Relaxed point defects in Ag15Cd4O20 (R3c)

Each is one defect in a periodic cell, named by the atoms that it adds and removes. Nearby atoms may have rearranged, and its site needn't be the most stable one. Unless it was free, the lattice is the bulk crystal's, which may come from another functional.

One O vacancy (Ag30Cd8O39), relaxed in r2SCAN:
77
Lattice="4.2 7.2746 0 0 -14.5492 0 0 -24.2487 -17.1426" pbc="T T T"
O 1.86 -30.147 -16.273
Ag 3.178 -28.517 -16.255
Ag 3.114 -24.867 -16.255
O 2.362 -22.911 -16.273
O 4.178 -19.688 -16.273
Ag 2.108 -19.362 -16.255
O 0 -33.948 -16.219
Cd 0 -29.098 -15.372
Ag 0.906 -25.917 -14.651
Ag 0.992 -22.63 -14.651
Ag 2.302 -16.925 -14.651
O 2.296 -27.898 -14.486
O 4.092 -24.413 -14.486
O 2.012 -20.435 -14.486
Cd 0 -33.948 -13.824
O 0 -29.098 -13.018
Ag 3.09 -23.627 -12.867
Ag 3.194 -19.961 -12.867
Ag 2.116 -14.609 -12.867
O 1.807 -25.281 -12.806
O 2.403 -18.023 -12.806
O 4.19 -14.893 -12.806
Cd 0 -24.249 -11.854
O 0 -19.399 -11.564
Ag 2.103 -26.666 -11.196
Ag 1.042 -21.219 -11.196
Ag 1.055 -17.587 -11.196
O 0.01 -26.811 -11.098
O 2.214 -22.959 -11.098
O 1.976 -15.701 -11.098
Cd 0 -14.549 -10.268
O 0 -24.249 -9.549
O 2.16 -20.664 -9.51
O 0.015 -16.896 -9.51
O 2.025 -13.363 -9.51
Ag 3.108 -18.808 -9.424
Ag 3.158 -15.112 -9.424
Ag 2.134 -9.728 -9.424
O 0 -14.549 -7.864
Ag 2.094 -21.785 -7.749
Ag 1.02 -16.392 -7.749
Ag 1.086 -12.745 -7.749
O 0.003 -22.06 -7.611
O 2.303 -18.066 -7.611
O 1.894 -10.797 -7.611
Cd 0 -24.249 -6.914
O 1.883 -15.648 -5.973
Ag 3.136 -13.927 -5.992
O 0.01 -12.369 -5.973
Ag 3.171 -10.302 -5.992
O 2.307 -8.356 -5.973
Ag 2.093 -4.87 -5.992
O 0 -19.399 -5.828
Cd 0 -14.549 -5.117
O 0 -9.699 -4.592
Ag 2.097 -16.957 -4.326
Ag 1.036 -11.529 -4.326
Ag 1.067 -7.887 -4.326
O 2.184 -13.293 -4.193
O 4.196 -9.795 -4.193
O 2.02 -6.011 -4.193
Cd 0 -19.399 -3.488
O 0 -14.549 -2.785
O 1.968 -10.831 -2.57
O 2.236 -3.563 -2.57
O 4.196 -0.155 -2.57
Ag 3.129 -9.069 -2.523
Ag 3.181 -5.45 -2.523
Ag 2.09 -0.03 -2.523
Cd 0 -9.699 -1.666
O 0 -4.85 -1.197
Ag 2.102 -12.104 -0.896
O 0.021 -11.945 -0.861
O 1.934 -8.559 -0.861
Ag 1.032 -6.677 -0.896
Ag 1.067 -3.043 -0.896
O 2.245 -1.321 -0.861
